Relaxed structures from a DFT study of these cases:
- Mo in place of one Co atom in the top plane of the ferromagnetic Co(0001) surface
- Mo in place of one Co atom 1.9 Å below the ferromagnetic Co(0001) surface
- Mo in place of one Co atom 4.0 Å below the ferromagnetic Co(0001) surface

They can include metastable forms, forms that only their symmetry keeps from distorting, and reference structures, such as a clean host or a free molecule. Many lattices were held, and may come from another functional. Learned potentials proposed many of the starting structures, and made any amorphous part.

A slab (53 Co and 1 Mo atoms, net moment 80.5 μB), relaxed in rev-vdW-DF2 with the first 18 atoms held:
54
Lattice="7.4199 0 0 -3.7099 6.4258 0 0 0 23.5" pbc="T T F"
Co 0 1.428 5.5
Co 2.473 1.428 5.5
Co 4.947 1.428 5.5
Co -1.237 3.57 5.5
Co 1.237 3.57 5.5
Co 3.71 3.57 5.5
Co -2.473 5.712 5.5
Co 0 5.712 5.5
Co 2.473 5.712 5.5
Co 1.237 0.714 7.497
Co 3.71 0.714 7.497
Co 6.183 0.714 7.497
Co 0 2.856 7.497
Co 2.473 2.856 7.497
Co 4.947 2.856 7.497
Co -1.237 4.998 7.497
Co 1.237 4.998 7.497
Co 3.71 4.998 7.497
Co 0 1.428 9.513
Co 2.474 1.43 9.516
Co 4.947 1.428 9.513
Co -1.237 3.572 9.516
Co 1.238 3.569 9.516
Co 3.708 3.569 9.516
Co -2.471 5.711 9.516
Co -0.002 5.711 9.516
Co 2.473 5.712 9.513
Co 1.239 0.716 11.487
Co 3.708 0.716 11.488
Co 6.183 0.714 11.489
Co 0.003 2.857 11.488
Co 2.473 2.856 11.502
Co 4.944 2.857 11.488
Co -1.237 4.998 11.504
Co 1.238 4.995 11.488
Co 3.709 4.995 11.487
Co -0.002 1.427 13.504
Co 2.473 1.423 13.523
Co 4.949 1.427 13.504
Co -1.236 3.556 13.506
Co 1.232 3.572 13.523
Co 3.714 3.572 13.523
Co -2.486 5.719 13.506
Co 0.012 5.719 13.506
Co 2.474 5.714 13.504
Co 1.218 0.746 15.463
Co 3.729 0.746 15.463
Co 6.184 0.714 15.451
Co 0.019 2.823 15.463
Co 4.928 2.823 15.463
Co 2.474 2.856 15.48
Mo -1.236 4.998 15.504
Co 1.274 4.998 15.463
Co 3.673 4.998 15.463

A slab (53 Co and 1 Mo atoms, net moment 80.6 μB), relaxed in rev-vdW-DF2 with the first 18 atoms held:
54
Lattice="7.4199 0 0 -3.7099 6.4258 0 0 0 23.5" pbc="T T F"
Co 0 1.428 5.5
Co 2.473 1.428 5.5
Co 4.947 1.428 5.5
Co -1.237 3.57 5.5
Co 1.237 3.57 5.5
Co 3.71 3.57 5.5
Co -2.473 5.712 5.5
Co 0 5.712 5.5
Co 2.473 5.712 5.5
Co 1.237 0.714 7.497
Co 3.71 0.714 7.497
Co 6.183 0.714 7.497
Co 0 2.856 7.497
Co 2.473 2.856 7.497
Co 4.947 2.856 7.497
Co -1.237 4.998 7.497
Co 1.237 4.998 7.497
Co 3.71 4.998 7.497
Co 0 1.428 9.524
Co 2.477 1.432 9.509
Co 4.943 1.432 9.509
Co -1.241 3.571 9.509
Co 1.241 3.571 9.509
Co 3.71 3.57 9.531
Co -2.475 5.707 9.509
Co 0 5.712 9.515
Co 2.475 5.707 9.509
Co 1.257 0.702 11.475
Co 3.71 0.715 11.494
Co 6.163 0.702 11.475
Co 0 2.88 11.475
Co 2.466 2.852 11.503
Co 4.954 2.852 11.503
Co -1.238 4.997 11.495
Co 1.238 4.997 11.495
Co 3.71 5.007 11.503
Mo 0 1.428 13.54
Co 2.502 1.426 13.528
Co 4.918 1.426 13.528
Co -1.249 3.596 13.528
Co 1.249 3.596 13.528
Co 3.71 3.57 13.52
Co -2.457 5.688 13.528
Co 0 5.712 13.524
Co 2.457 5.688 13.528
Co 1.258 0.701 15.533
Co 3.71 0.712 15.473
Co 6.162 0.701 15.533
Co 0 2.88 15.533
Co 2.468 2.853 15.46
Co 4.952 2.853 15.46
Co -1.235 4.999 15.473
Co 1.235 4.999 15.473
Co 3.71 5.003 15.46

A slab (53 Co and 1 Mo atoms, net moment 80.6 μB), relaxed in rev-vdW-DF2 with the first 18 atoms held:
54
Lattice="7.4199 0 0 -3.7099 6.4258 0 0 0 23.5" pbc="T T F"
Co 0 1.428 5.5
Co 2.473 1.428 5.5
Co 4.947 1.428 5.5
Co -1.237 3.57 5.5
Co 1.237 3.57 5.5
Co 3.71 3.57 5.5
Co -2.473 5.712 5.5
Co 0 5.712 5.5
Co 2.473 5.712 5.5
Co 1.237 0.714 7.497
Co 3.71 0.714 7.497
Co 6.183 0.714 7.497
Co 0 2.856 7.497
Co 2.473 2.856 7.497
Co 4.947 2.856 7.497
Co -1.237 4.998 7.497
Co 1.237 4.998 7.497
Co 3.71 4.998 7.497
Co 0 1.428 9.519
Co 2.473 1.422 9.53
Co 4.947 1.428 9.519
Co -1.237 3.543 9.492
Co 1.232 3.573 9.531
Co 3.715 3.573 9.53
Co -2.496 5.725 9.492
Co 0.023 5.725 9.492
Co 2.473 5.712 9.519
Co 1.218 0.738 11.509
Co 3.729 0.738 11.509
Co 6.183 0.714 11.508
Co 0.011 2.827 11.509
Co 4.935 2.827 11.509
Co 2.473 2.856 11.506
Mo -1.236 4.998 11.499
Co 1.267 5.002 11.509
Co 3.68 5.002 11.509
Co 0 1.428 13.544
Co 2.473 1.419 13.529
Co 4.946 1.428 13.544
Co 1.229 3.574 13.529
Co 3.717 3.574 13.529
Co 2.473 5.711 13.544
Co -1.237 3.545 13.57
Co -2.495 5.724 13.57
Co 0.022 5.724 13.57
Co 1.238 0.72 15.496
Co 3.708 0.72 15.496
Co 6.183 0.714 15.492
Co 0.006 2.855 15.496
Co 2.473 2.856 15.466
Co 4.941 2.854 15.496
Co -1.237 4.998 15.487
Co 1.241 4.994 15.496
Co 3.706 4.994 15.496
